Relaxed structures from a DFT study of the reaction O-Hf(OEt)3* + H2O → O-Hf(OH)(OEt)2* + EtOH (co-reactant's ligand exchange; following O-H* + Hf(OEt)4 → O-Hf(OEt)3* + EtOH; the grafted Hf is bonded to one O and one OH of the surface) on α-cristobalite SiO2(101) with 4.9 single silanols per nm²

They can include metastable forms and reference structures, such as a clean host or a free molecule. Learned potentials proposed many of the starting structures, and made any amorphous part.

A slab (C6H32HfO68Si32), relaxed in r2SCAN+rVV10 with the first 40 atoms held:
139
Lattice="12.8567 0 0 -2.0524 12.6918 0 0 0 27.5" pbc="T T F"
H 7.08 2.814 6
H 3.353 5.987 6
H -0.375 9.16 6
H 8.755 12.333 6
H 1.73 0.184 6.474
H 10.859 3.357 6.474
H 7.132 6.53 6.474
H 3.405 9.703 6.474
O 5.86 1.102 7.332
O 2.133 4.275 7.332
O 11.262 7.448 7.332
O 7.535 10.621 7.332
Si 6.589 2.542 7.355
Si 2.862 5.715 7.355
Si -0.866 8.888 7.355
Si 8.264 12.061 7.355
Si 2.254 0.295 7.843
O 9.267 0.518 7.773
Si 11.383 3.467 7.843
O 5.539 3.691 7.773
Si 7.656 6.64 7.843
O 1.812 6.864 7.773
Si 3.929 9.813 7.843
O 10.941 10.037 7.773
O 0 2.816 7.898
O 9.129 5.989 7.898
O 5.402 9.162 7.898
O 1.675 12.335 7.898
Si 5.232 0.017 8.345
O 2.383 1.84 8.29
Si 1.505 3.19 8.345
O 11.512 5.013 8.29
Si 10.634 6.363 8.345
O 7.785 8.186 8.29
Si 6.907 9.536 8.345
O 4.058 11.358 8.29
O 7.806 2.577 8.414
O 4.078 5.75 8.414
O 0.351 8.923 8.414
O 9.481 12.096 8.414
Si 1.652 8.067 8.849
Si 9.108 1.72 8.854
O 10.406 2.679 8.863
Si 5.378 4.89 8.852
O 6.677 5.85 8.863
O 2.955 9.02 8.865
Si 10.78 11.237 8.855
O -0.775 12.193 8.863
O 5.219 0.682 9.811
O 1.523 3.85 9.812
O 10.655 7.008 9.823
O 6.908 10.169 9.83
O 5.195 4.296 10.343
O 1.473 7.489 10.349
O 8.948 1.15 10.361
O 10.585 10.661 10.352
O 0.09 2.177 11.236
O 9.164 5.377 11.24
O 1.757 11.698 11.24
Si 4.557 0.444 11.263
Si 0.856 3.604 11.254
Si 9.974 6.779 11.262
O 5.46 8.56 11.321
Si 6.26 9.969 11.29
O 3.543 1.645 11.628
O -0.182 4.802 11.575
O 8.972 8.001 11.593
O 5.261 11.193 11.621
Si 9.434 1.391 11.89
Si 5.661 4.513 11.879
Si 1.922 7.693 11.887
Si 11.087 10.873 11.882
O 7.135 3.913 12.148
O -0.301 10.257 12.104
O 10.897 0.786 12.178
O 9.535 2.962 12.24
O 5.786 6.092 12.209
O 3.399 7.102 12.18
O -1.653 12.439 12.247
O 5.77 0.502 12.334
O 2.035 9.252 12.302
Si 12.457 1.139 12.39
O 2.015 3.656 12.372
Si 8.676 4.321 12.375
O 11.129 6.781 12.397
Si 4.955 7.455 12.395
O 7.439 9.998 12.396
Si 1.235 10.684 12.408
Si -0.406 5.909 12.736
Si 8.752 9.12 12.745
Si 5.031 12.357 12.722
O 8.374 0.622 12.85
Si 3.314 2.773 12.784
O 4.61 3.755 12.838
O 0.869 6.904 12.828
O 10.035 10.096 12.844
O -0.124 1.811 13.847
O 8.902 4.993 13.844
O 1.551 11.31 13.827
O 5.19 8.037 13.909
H 0.799 1.795 14.15
O -0.754 5.18 14.15
O 2.931 2.13 14.204
H 9.809 4.95 14.178
H 6.113 8.141 14.184
O 8.377 8.392 14.157
H 2.554 9.157 14.161
O 4.652 11.677 14.16
H -0.338 4.329 14.329
H 8.766 7.528 14.329
H 6.162 2.054 14.541
H 3.614 1.589 14.716
H 3.888 8.955 14.89
H 5.232 11.552 14.931
O 2.994 9.325 15.01
H -0.692 9.943 15.407
H -0.98 11.686 15.354
O 4.779 0.833 15.459
Hf 2.657 11.526 15.537
C 5.87 1.742 15.553
H 4.646 3.475 15.939
H 6.728 1.227 16.003
C -0.998 10.807 16.002
H 10.832 10.646 16.338
C 5.499 2.957 16.378
H 6.341 3.652 16.414
O 4.311 11.228 16.623
O 1.253 11.21 16.78
H 6.349 9.536 16.94
H 4.848 8.594 17.045
C -0.074 10.997 17.189
H 5.242 2.666 17.398
C 5.472 9.328 17.559
H -0.102 10.115 17.839
C 4.696 10.605 17.825
H -0.397 11.856 17.789
H 3.809 10.384 18.434
H 5.317 11.303 18.401
H 5.815 8.88 18.494

A slab (C6H32HfO68Si32), relaxed in r2SCAN+rVV10 with the first 40 atoms held:
139
Lattice="12.8567 0 0 -2.0524 12.6918 0 0 0 27.5" pbc="T T F"
H 7.08 2.814 6
H 3.353 5.987 6
H -0.375 9.16 6
H 8.755 12.333 6
H 1.73 0.184 6.474
H 10.859 3.357 6.474
H 7.132 6.53 6.474
H 3.405 9.703 6.474
O 5.86 1.102 7.332
O 2.133 4.275 7.332
O 11.262 7.448 7.332
O 7.535 10.621 7.332
Si 6.589 2.542 7.355
Si 2.862 5.715 7.355
Si -0.866 8.888 7.355
Si 8.264 12.061 7.355
Si 2.254 0.295 7.843
O 9.267 0.518 7.773
Si 11.383 3.467 7.843
O 5.539 3.691 7.773
Si 7.656 6.64 7.843
O 1.812 6.864 7.773
Si 3.929 9.813 7.843
O 10.941 10.037 7.773
O 0 2.816 7.898
O 9.129 5.989 7.898
O 5.402 9.162 7.898
O 1.675 12.335 7.898
Si 5.232 0.017 8.345
O 2.383 1.84 8.29
Si 1.505 3.19 8.345
O 11.512 5.013 8.29
Si 10.634 6.363 8.345
O 7.785 8.186 8.29
Si 6.907 9.536 8.345
O 4.058 11.358 8.29
O 7.806 2.577 8.414
O 4.078 5.75 8.414
O 0.351 8.923 8.414
O 9.481 12.096 8.414
Si 1.652 8.067 8.85
Si 9.108 1.72 8.853
O 10.406 2.679 8.863
Si 5.378 4.89 8.851
O 6.677 5.85 8.863
O 2.955 9.021 8.865
Si 10.78 11.237 8.855
O -0.775 12.193 8.863
O 5.213 0.674 9.815
O 1.525 3.852 9.811
O 10.655 7.009 9.823
O 6.909 10.171 9.829
O 5.197 4.293 10.341
O 8.945 1.151 10.36
O 1.475 7.495 10.353
O 10.587 10.662 10.353
O 0.09 2.181 11.233
O 9.158 5.386 11.241
Si 4.555 0.453 11.272
Si 0.857 3.608 11.253
Si 9.972 6.786 11.261
O 5.447 8.575 11.319
Si 6.255 9.98 11.285
O 1.754 11.709 11.282
O 3.547 1.66 11.627
O -0.183 4.807 11.569
O 8.973 8.01 11.588
O 5.261 11.211 11.607
Si 9.434 1.397 11.887
Si 5.661 4.521 11.875
Si 1.92 7.698 11.892
Si 11.085 10.877 11.883
O -0.306 10.26 12.115
O 10.896 0.792 12.173
O 9.535 2.969 12.234
O 7.133 3.919 12.152
O 5.788 6.102 12.191
O 3.398 7.109 12.189
O -1.655 12.444 12.244
O 5.774 0.52 12.337
O 2.031 9.256 12.314
Si 12.456 1.145 12.386
O 2.012 3.663 12.375
Si 8.675 4.327 12.375
O 11.127 6.784 12.396
Si 4.955 7.462 12.391
O 7.432 10.004 12.394
Si 1.227 10.684 12.439
Si -0.409 5.911 12.733
Si 8.746 9.127 12.741
Si 5.032 12.367 12.715
Si 3.315 2.785 12.785
O 4.607 3.773 12.839
O 0.866 6.905 12.829
O 10.027 10.105 12.844
O 8.377 0.63 12.851
O -0.129 1.822 13.841
O 8.906 4.994 13.845
O 5.206 8.035 13.907
O 1.53 11.285 13.873
O -0.756 5.176 14.145
O 8.365 8.393 14.149
O 4.654 11.672 14.145
H 0.79 1.789 14.156
O 2.939 2.138 14.205
H 9.814 4.952 14.175
H 6.133 8.139 14.17
H 2.575 9.155 14.17
H -0.347 4.32 14.315
H 8.766 7.536 14.327
H 6.136 2.109 14.566
H 3.618 1.591 14.711
H 3.918 8.939 14.884
H 5.23 11.537 14.924
O 3.028 9.319 15.013
O 4.793 0.828 15.459
Hf 2.703 11.522 15.541
C 5.864 1.757 15.571
H 6.739 1.247 15.992
H 4.612 3.454 16.021
C 5.474 2.933 16.441
H 6.303 3.641 16.508
O 4.411 11.246 16.569
O 1.431 11.175 16.904
H 6.094 9.218 16.996
H -0.534 10.753 17.237
H 0.77 8.611 17.25
H 4.447 8.629 17.299
H 5.219 2.596 17.447
C 5.244 9.269 17.682
C 0.433 10.679 17.751
C 4.762 10.702 17.82
C 0.713 9.241 18.139
H 5.553 11.319 18.263
H 3.9 10.742 18.5
H 5.564 8.872 18.648
H 0.379 11.314 18.643
H 1.663 9.167 18.672
H -0.078 8.858 18.787

A slab (C6H32HfO68Si32), relaxed in r2SCAN+rVV10 with the first 40 atoms held:
139
Lattice="12.8567 0 0 -2.0524 12.6918 0 0 0 27.5" pbc="T T F"
H 7.08 2.814 6
H 3.353 5.987 6
H -0.375 9.16 6
H 8.755 12.333 6
H 1.73 0.184 6.474
H 10.859 3.357 6.474
H 7.132 6.53 6.474
H 3.405 9.703 6.474
O 5.86 1.102 7.332
O 2.133 4.275 7.332
O 11.262 7.448 7.332
O 7.535 10.621 7.332
Si 6.589 2.542 7.355
Si 2.862 5.715 7.355
Si -0.866 8.888 7.355
Si 8.264 12.061 7.355
Si 2.254 0.295 7.843
O 9.267 0.518 7.773
Si 11.383 3.467 7.843
O 5.539 3.691 7.773
Si 7.656 6.64 7.843
O 1.812 6.864 7.773
Si 3.929 9.813 7.843
O 10.941 10.037 7.773
O 0 2.816 7.898
O 9.129 5.989 7.898
O 5.402 9.162 7.898
O 1.675 12.335 7.898
Si 5.232 0.017 8.345
O 2.383 1.84 8.29
Si 1.505 3.19 8.345
O 11.512 5.013 8.29
Si 10.634 6.363 8.345
O 7.785 8.186 8.29
Si 6.907 9.536 8.345
O 4.058 11.358 8.29
O 7.806 2.577 8.414
O 4.078 5.75 8.414
O 0.351 8.923 8.414
O 9.481 12.096 8.414
Si 1.648 8.063 8.848
Si 9.108 1.72 8.853
O 10.406 2.678 8.864
Si 5.378 4.891 8.852
O 6.678 5.851 8.863
O 2.954 9.017 8.865
Si 10.784 11.237 8.857
O -0.777 12.198 8.862
O 5.22 0.681 9.814
O 1.519 3.854 9.809
O 10.653 7.006 9.824
O 6.905 10.177 9.829
O 1.438 7.458 10.329
O 8.946 1.146 10.359
O 5.204 4.309 10.35
O 10.622 10.658 10.358
O 0.083 2.188 11.237
Si 0.848 3.616 11.25
Si 4.556 0.451 11.267
O 9.162 5.384 11.251
Si 9.974 6.786 11.264
O 5.462 8.553 11.296
Si 6.259 9.964 11.288
O 1.741 11.717 11.254
O 3.556 1.664 11.632
O -0.188 4.814 11.574
O 8.975 8.011 11.59
O 5.252 11.178 11.644
Si 9.435 1.39 11.886
Si 5.666 4.531 11.887
Si 1.919 7.687 11.855
Si -1.743 10.877 11.892
O 3.388 7.048 12.087
O 10.897 0.785 12.176
O 9.532 2.961 12.234
O 7.134 3.923 12.167
O 5.794 6.108 12.229
O 2.078 9.249 12.193
O -0.28 10.267 12.165
O -1.643 12.45 12.241
O 5.77 0.495 12.342
Si 12.457 1.143 12.386
O 2.009 3.67 12.366
Si 8.68 4.323 12.383
O 11.127 6.793 12.4
Si 4.919 7.452 12.353
O 7.435 9.992 12.397
Si 1.283 10.651 12.405
Si -0.403 5.926 12.734
Si 8.76 9.128 12.745
Si 5.033 12.354 12.73
O 8.376 0.621 12.849
Si 3.311 2.797 12.777
O 4.607 3.777 12.843
O 0.869 6.921 12.823
O 10.038 10.112 12.839
O -0.13 1.814 13.846
O 1.663 11.251 13.825
O 8.918 4.98 13.856
O 5.051 8.07 13.867
H 0.794 1.811 14.145
O -0.749 5.195 14.149
O 2.921 2.161 14.202
H 9.833 4.955 14.172
H 5.953 8.221 14.181
O 8.401 8.408 14.163
O 4.686 11.69 14.194
H -0.327 4.348 14.329
H 8.789 7.543 14.335
H 6.217 2.107 14.433
H 3.625 1.667 14.721
H 3.733 8.991 14.769
H 5.275 11.73 14.964
H -0.97 11.888 15.201
O 4.846 0.938 15.433
H -0.723 10.148 15.393
C 5.94 1.845 15.463
O 3.262 9.438 15.5
Hf 2.649 11.645 15.534
H 4.738 3.606 15.78
H 6.804 1.347 15.921
C -1.033 11.059 15.91
C 5.59 3.099 16.235
H 6.439 3.787 16.231
H 3.915 9.511 16.215
H 10.781 10.945 16.214
O 1.194 11.479 16.75
O 4.284 11.456 16.756
C -0.153 11.319 17.117
H 5.339 2.858 17.269
H -0.48 12.225 17.64
H -0.224 10.487 17.828
H 5.826 0.232 18.127
C 4.391 12.015 18.052
H 5.432 12.321 18.221
H 2.924 10.724 18.953
H 4.59 10.127 19.073
C 3.962 11.02 19.114
H 4.047 11.452 20.113

A slab (C6H32HfO68Si32), relaxed in r2SCAN+rVV10 with the first 40 atoms held:
139
Lattice="12.8567 0 0 -2.0524 12.6918 0 0 0 27.5" pbc="T T F"
H 7.08 2.814 6
H 3.353 5.987 6
H -0.375 9.16 6
H 8.755 12.333 6
H 1.73 0.184 6.474
H 10.859 3.357 6.474
H 7.132 6.53 6.474
H 3.405 9.703 6.474
O 5.86 1.102 7.332
O 2.133 4.275 7.332
O 11.262 7.448 7.332
O 7.535 10.621 7.332
Si 6.589 2.542 7.355
Si 2.862 5.715 7.355
Si -0.866 8.888 7.355
Si 8.264 12.061 7.355
Si 2.254 0.294 7.843
O 9.266 0.518 7.774
Si 11.383 3.467 7.843
O 5.539 3.691 7.774
Si 7.656 6.64 7.843
O 1.812 6.864 7.774
Si 3.929 9.813 7.843
O 10.942 10.037 7.774
O 0 2.816 7.898
O 9.129 5.989 7.898
O 5.402 9.162 7.898
O 1.675 12.335 7.898
Si 5.232 0.017 8.345
O 2.383 1.84 8.29
Si 1.505 3.19 8.345
O 11.512 5.013 8.29
Si 10.634 6.363 8.345
O 7.785 8.186 8.29
Si 6.907 9.536 8.345
O 4.058 11.358 8.29
O 7.806 2.577 8.414
O 4.078 5.75 8.414
O 0.351 8.923 8.414
O 9.48 12.096 8.414
Si 1.652 8.067 8.849
Si 9.108 1.72 8.854
O 10.407 2.678 8.863
Si 5.378 4.889 8.851
O 6.677 5.85 8.864
O 2.955 9.02 8.865
Si 10.78 11.237 8.855
O -0.776 12.193 8.863
O 5.219 0.68 9.812
O 1.522 3.851 9.812
O 10.654 7.008 9.823
O 6.908 10.172 9.829
O 5.196 4.292 10.341
O 8.949 1.151 10.362
O 1.475 7.491 10.351
O 10.584 10.661 10.352
O 0.084 2.184 11.239
O 9.157 5.385 11.242
O 1.749 11.708 11.248
Si 4.554 0.451 11.265
Si 0.853 3.609 11.254
Si 9.971 6.785 11.261
O 5.45 8.571 11.319
Si 6.255 9.977 11.287
O 3.546 1.658 11.623
O -0.183 4.811 11.572
O 8.971 8.009 11.589
O 5.26 11.204 11.617
Si 9.433 1.397 11.891
Si 5.659 4.519 11.876
Si 1.921 7.7 11.889
Si 11.084 10.876 11.882
O -0.305 10.259 12.108
O 10.894 0.792 12.185
O 9.533 2.969 12.237
O 7.131 3.918 12.155
O 5.786 6.1 12.191
O 3.397 7.11 12.189
O -1.656 12.443 12.241
O 5.765 0.507 12.338
O 2.035 9.26 12.3
Si 12.456 1.143 12.393
O 2.011 3.662 12.373
Si 8.673 4.326 12.377
O 11.125 6.786 12.397
Si 4.955 7.461 12.392
O 7.434 10.002 12.395
Si 1.229 10.689 12.413
Si -0.409 5.916 12.735
Si 8.748 9.125 12.742
Si 5.029 12.364 12.721
Si 3.312 2.782 12.782
O 4.605 3.769 12.838
O 0.864 6.913 12.828
O 10.029 10.103 12.845
O 8.371 0.632 12.851
O -0.119 1.81 13.85
O 8.903 4.996 13.846
O 1.544 11.309 13.835
O 5.205 8.033 13.907
H 0.806 1.796 14.148
O -0.756 5.186 14.148
H 2.594 9.174 14.128
O 2.932 2.134 14.2
H 9.812 4.955 14.177
H 6.133 8.138 14.167
O 8.368 8.392 14.151
O 4.655 11.682 14.16
H -0.331 4.34 14.332
H 8.765 7.531 14.325
H 6.154 2.083 14.56
H 3.615 1.592 14.711
H 3.895 8.949 14.915
H 5.243 11.542 14.921
O 3.002 9.332 14.996
O 4.781 0.836 15.455
H -0.706 9.936 15.53
Hf 2.665 11.529 15.537
H -0.984 11.68 15.452
C 5.864 1.751 15.566
H 6.726 1.234 16.006
H 4.635 3.474 15.978
C -0.988 10.813 16.117
C 5.484 2.946 16.414
H 6.324 3.641 16.48
H 10.853 10.667 16.489
O 4.322 11.229 16.62
O 1.288 11.219 16.813
H 5.889 9.121 17.122
C -0.024 11.02 17.27
H 5.214 2.628 17.422
H 4.209 8.641 17.433
C 5.041 9.245 17.801
H -0.035 10.15 17.936
C 4.643 10.706 17.889
H -0.324 11.891 17.865
H 5.468 11.293 18.311
H 3.786 10.817 18.567
H 5.332 8.862 18.781

A slab (C6H30HfO67Si32), relaxed in r2SCAN+rVV10 with the first 40 atoms held:
136
Lattice="12.8567 0 0 -2.0524 12.6918 0 0 0 27.5" pbc="T T F"
H 7.08 2.814 6
H 3.353 5.987 6
H -0.375 9.16 6
H 8.755 12.333 6
H 1.73 0.184 6.474
H 10.859 3.357 6.474
H 7.132 6.53 6.474
H 3.405 9.703 6.474
O 5.86 1.102 7.332
O 2.133 4.275 7.332
O 11.262 7.448 7.332
O 7.535 10.621 7.332
Si 6.589 2.542 7.355
Si 2.862 5.715 7.355
Si -0.866 8.888 7.355
Si 8.264 12.061 7.355
Si 2.254 0.295 7.843
O 9.267 0.518 7.773
Si 11.383 3.467 7.843
O 5.539 3.691 7.773
Si 7.656 6.64 7.843
O 1.812 6.864 7.773
Si 3.929 9.813 7.843
O 10.941 10.037 7.773
O 0 2.816 7.898
O 9.129 5.989 7.898
O 5.402 9.162 7.898
O 1.675 12.335 7.898
Si 5.232 0.017 8.345
O 2.383 1.84 8.29
Si 1.505 3.19 8.345
O 11.512 5.013 8.29
Si 10.634 6.363 8.345
O 7.785 8.186 8.29
Si 6.907 9.536 8.345
O 4.058 11.358 8.29
O 7.806 2.577 8.414
O 4.078 5.75 8.414
O 0.351 8.923 8.414
O 9.481 12.096 8.414
Si 9.107 1.719 8.853
O 10.407 2.677 8.864
Si 5.379 4.892 8.851
O 6.68 5.849 8.863
Si 1.651 8.063 8.85
O 2.952 9.021 8.863
Si 10.78 11.237 8.852
O -0.776 12.194 8.864
O 5.224 0.686 9.813
O 1.521 3.833 9.822
O 10.657 7.002 9.825
O 6.911 10.184 9.826
O 5.202 4.311 10.348
O 1.469 7.453 10.335
O 10.583 10.657 10.347
O 8.935 1.143 10.357
O 1.733 11.72 11.226
Si 4.553 0.451 11.261
O 0.073 2.177 11.255
Si 0.853 3.598 11.265
O 9.2 5.35 11.253
Si 9.988 6.765 11.268
O 5.475 8.525 11.255
Si 6.263 9.936 11.279
O 3.554 1.657 11.643
O -0.169 4.807 11.593
O 8.972 7.975 11.6
O 5.242 11.133 11.655
Si 9.418 1.361 11.889
Si 5.676 4.535 11.88
Si 1.947 7.694 11.864
Si 11.088 10.861 11.874
O 7.143 3.914 12.147
O 3.415 7.077 12.133
O -0.302 10.237 12.092
O 10.883 0.75 12.162
O 5.81 6.103 12.236
O 2.074 9.265 12.179
O -1.65 12.429 12.241
O 5.759 0.484 12.347
O 9.525 2.927 12.261
Si 12.439 1.118 12.387
O 2.007 3.636 12.393
Si 8.688 4.301 12.383
O 11.145 6.789 12.399
Si 4.959 7.467 12.377
O 7.436 9.964 12.393
Si 1.246 10.644 12.351
Si -0.382 5.931 12.742
Si 8.757 9.1 12.747
Si 5.01 12.315 12.727
O 8.356 0.58 12.837
Si 3.332 2.793 12.79
O 4.62 3.778 12.837
O 0.888 6.928 12.825
O 10.034 10.087 12.833
O 1.547 11.268 13.786
O -0.168 1.772 13.858
O 8.914 4.968 13.856
O 5.171 8.121 13.852
H 0.746 1.755 14.178
O 2.998 2.164 14.235
H 9.824 4.939 14.181
O -0.725 5.219 14.167
H 6.078 8.125 14.186
O 8.411 8.385 14.17
O 4.605 11.688 14.196
H 8.793 7.517 14.334
H 6.328 2.124 14.378
H -0.283 4.387 14.366
H 4.962 10.847 14.516
H 3.735 1.759 14.77
H -1.212 11.931 15.128
H 2.898 7.945 15.159
H -0.832 10.215 15.314
C 6.136 1.87 15.428
Hf 2.504 11.755 15.433
O 5.016 0.994 15.491
H 7.023 1.351 15.807
H 4.997 3.652 15.836
H 1.456 8.725 15.838
C -1.194 11.102 15.839
H 6.733 3.805 16.136
C 2.399 8.23 16.086
C 5.877 3.133 16.22
O 3.611 10.323 16.174
H 10.64 10.911 16.168
H 2.164 7.322 16.646
O 1.015 11.688 16.617
C 3.291 9.149 16.898
C -0.305 11.432 17.022
H 4.227 8.638 17.151
H 5.713 2.903 17.274
H -0.686 12.314 17.551
H -0.299 10.6 17.738
H 2.799 9.425 17.839

A slab (C6H30HfO67Si32), relaxed in r2SCAN+rVV10 with the first 40 atoms held:
136
Lattice="12.8567 0 0 -2.0524 12.6918 0 0 0 27.5" pbc="T T F"
H 7.08 2.814 6
H 3.353 5.987 6
H -0.375 9.16 6
H 8.755 12.333 6
H 1.73 0.184 6.474
H 10.859 3.357 6.474
H 7.132 6.53 6.474
H 3.405 9.703 6.474
O 5.86 1.102 7.332
O 2.133 4.275 7.332
O 11.262 7.448 7.332
O 7.535 10.621 7.332
Si 6.589 2.542 7.355
Si 2.862 5.715 7.355
Si -0.866 8.888 7.355
Si 8.264 12.061 7.355
Si 2.254 0.294 7.843
O 9.266 0.518 7.774
Si 11.383 3.467 7.843
O 5.539 3.691 7.774
Si 7.656 6.64 7.843
O 1.812 6.864 7.774
Si 3.929 9.813 7.843
O 10.942 10.037 7.774
O 0 2.816 7.898
O 9.129 5.989 7.898
O 5.402 9.162 7.898
O 1.675 12.335 7.898
Si 5.232 0.017 8.345
O 2.383 1.84 8.29
Si 1.505 3.19 8.345
O 11.512 5.013 8.29
Si 10.634 6.363 8.345
O 7.785 8.186 8.29
Si 6.907 9.536 8.345
O 4.058 11.358 8.29
O 7.806 2.577 8.414
O 4.078 5.75 8.414
O 0.351 8.923 8.414
O 9.48 12.096 8.414
Si 9.105 1.719 8.85
Si 5.38 4.893 8.847
Si 10.773 11.239 8.847
O 10.408 2.674 8.863
O 6.68 5.85 8.865
Si 1.648 8.065 8.858
O 2.955 9.015 8.864
O -0.772 12.186 8.867
O 5.296 0.665 9.817
O 1.554 3.787 9.846
O 10.68 7.003 9.823
O 6.892 10.156 9.842
O 8.913 1.143 10.345
O 5.203 4.3 10.34
O 10.502 10.683 10.336
O 1.441 7.506 10.361
O 1.871 11.581 11.145
Si 4.639 0.337 11.247
O 0.106 2.08 11.234
O 9.26 5.287 11.201
Si 0.902 3.487 11.289
Si 10.033 6.709 11.265
Si 6.31 9.912 11.33
O 5.539 8.489 11.35
O 3.561 1.501 11.582
O -0.102 4.696 11.649
O 8.996 7.885 11.636
Si 11.081 10.817 11.838
O 5.307 11.103 11.756
Si 9.435 1.331 11.865
Si 5.711 4.49 11.864
Si 1.941 7.67 11.896
O -0.297 10.181 11.866
O 10.891 0.669 12.062
O 7.189 3.887 12.093
O 3.416 7.044 12.065
O 9.588 2.895 12.254
Si 8.736 4.261 12.344
O 5.786 6.041 12.282
O 2.033 9.22 12.345
Si 1.209 10.608 12.27
O -1.646 12.358 12.319
O 5.776 0.408 12.39
Si 12.428 1.054 12.38
O 2.06 3.449 12.432
O 11.196 6.699 12.388
Si 4.945 7.418 12.416
O 7.525 9.924 12.398
Si 3.424 2.643 12.713
O 8.378 0.605 12.842
O 4.683 3.647 12.796
Si -0.343 5.84 12.768
O 0.92 6.844 12.847
Si 8.813 9.026 12.773
O 10.114 9.987 12.834
Si 5.06 12.287 12.835
O 1.237 11.422 13.649
O -0.227 1.784 13.812
O 8.934 4.963 13.807
O 5.015 7.992 13.927
O 3.341 1.885 14.183
H 9.836 4.934 14.155
O -0.684 5.125 14.194
O 8.52 8.331 14.213
H -0.371 4.217 14.296
H 8.69 7.385 14.277
H 5.849 8.342 14.254
O 4.827 11.7 14.322
H 0.349 1.333 14.481
H 4.173 1.934 14.689
H 0.033 8.976 14.811
H 4.101 12.103 14.822
H 9.529 12.245 14.996
Hf 0.986 12.394 15.313
H 10.585 10.888 15.412
H 7.204 1.582 15.523
O 1.23 0.458 15.637
C 10.049 11.748 15.816
O 4.779 0.482 15.87
C -0.05 8.738 15.874
H 6.062 2.839 16.03
H 0.102 7.663 15.989
H -1.061 8.981 16.205
C 6.618 1.959 16.363
H 1.993 9.208 16.375
C 0.198 0 16.518
O 0.847 10.903 16.483
H 9.296 11.381 16.517
C 0.982 9.506 16.674
C 5.679 0.892 16.888
H 12.521 0.88 16.892
H 7.311 2.277 17.144
H 6.247 0.018 17.229
H -1.392 12.191 17.375
H 5.111 1.27 17.745
H 0.874 9.297 17.743

A slab (C4H26HfO67Si32), relaxed in r2SCAN+rVV10 with the first 40 atoms held:
130
Lattice="12.8567 0 0 -2.0524 12.6918 0 0 0 27.5" pbc="T T F"
H 7.08 2.814 6
H 3.353 5.987 6
H -0.375 9.16 6
H 8.755 12.333 6
H 1.73 0.184 6.474
H 10.859 3.357 6.474
H 7.132 6.53 6.474
H 3.405 9.703 6.474
O 5.86 1.102 7.332
O 2.133 4.275 7.332
O 11.262 7.448 7.332
O 7.535 10.621 7.332
Si 6.589 2.542 7.355
Si 2.862 5.715 7.355
Si -0.866 8.888 7.355
Si 8.264 12.061 7.355
Si 2.254 0.295 7.843
O 9.267 0.518 7.773
Si 11.383 3.467 7.843
O 5.539 3.691 7.773
Si 7.656 6.64 7.843
O 1.812 6.864 7.773
Si 3.929 9.813 7.843
O 10.941 10.037 7.773
O 0 2.816 7.898
O 9.129 5.989 7.898
O 5.402 9.162 7.898
O 1.675 12.335 7.898
Si 5.232 0.017 8.345
O 2.383 1.84 8.29
Si 1.505 3.19 8.345
O 11.512 5.013 8.29
Si 10.634 6.363 8.345
O 7.785 8.186 8.29
Si 6.907 9.536 8.345
O 4.058 11.358 8.29
O 7.806 2.577 8.414
O 4.078 5.75 8.414
O 0.351 8.923 8.414
O 9.481 12.096 8.414
Si 9.108 1.721 8.849
Si 1.649 8.062 8.848
Si 10.78 11.238 8.849
O 10.407 2.678 8.863
Si 5.377 4.892 8.855
O 6.68 5.847 8.863
O 2.951 9.02 8.865
O -0.774 12.193 8.863
O 5.252 0.679 9.817
O 1.541 3.835 9.821
O 10.633 7.002 9.829
O 6.925 10.154 9.836
O 8.948 1.132 10.348
O 1.443 7.453 10.327
O 10.579 10.661 10.343
O 5.184 4.327 10.355
O 0.099 2.17 11.234
O 1.777 11.683 11.201
Si 4.584 0.421 11.26
Si 0.882 3.588 11.268
O 9.2 5.376 11.302
Si 9.996 6.785 11.295
O 5.49 8.512 11.321
Si 6.297 9.911 11.297
O 3.576 1.613 11.646
O -0.136 4.792 11.608
O 5.284 11.133 11.635
O 8.999 8.002 11.655
Si 1.953 7.661 11.848
Si 9.454 1.374 11.868
Si 5.681 4.522 11.886
Si -1.745 10.869 11.858
O -0.281 10.219 12.037
O 10.914 0.749 12.141
O 7.147 3.878 12.093
O 3.418 7.025 12.063
O 9.554 2.939 12.222
O 2.104 9.232 12.185
O -1.601 12.436 12.222
O 5.808 6.08 12.287
Si 1.262 10.607 12.308
O 5.775 0.437 12.367
Si 12.47 1.114 12.369
O 2.036 3.596 12.4
Si 8.678 4.29 12.389
O 11.184 6.789 12.391
Si 4.941 7.438 12.415
O 7.461 9.964 12.415
Si 5.068 12.319 12.699
O 8.39 0.602 12.825
Si 3.358 2.749 12.793
O 4.643 3.733 12.846
Si -0.362 5.917 12.754
O 0.913 6.913 12.835
Si 8.805 9.135 12.805
O 10.075 10.13 12.849
O -0.146 1.772 13.841
O 1.537 11.242 13.753
O 8.798 4.876 13.895
O 5.174 8.021 13.904
H 0.766 1.746 14.167
O 3.018 2.095 14.23
H 9.678 5.106 14.217
O -0.688 5.208 14.18
O 4.738 11.648 14.181
H -0.353 4.316 14.32
O 8.648 8.509 14.286
H 4.562 8.605 14.397
H 6.202 2.039 14.512
H 7.831 8.032 14.467
H 5.258 10.882 14.46
H 3.697 1.569 14.714
Hf 2.66 11.432 15.326
O 5.008 0.686 15.503
C 6.039 1.669 15.532
H -0.701 9.887 15.503
H -0.97 11.635 15.511
O 3.795 9.762 15.586
H 6.975 1.207 15.864
H 4.745 3.298 16.096
C -0.934 10.743 16.139
H 3.539 9.143 16.274
C 5.662 2.819 16.442
H 6.458 3.566 16.441
H 10.931 10.584 16.568
O 1.386 11.105 16.697
C 0.1 10.899 17.235
H 5.509 2.469 17.464
H 0.127 10.006 17.868
H -0.145 11.751 17.879
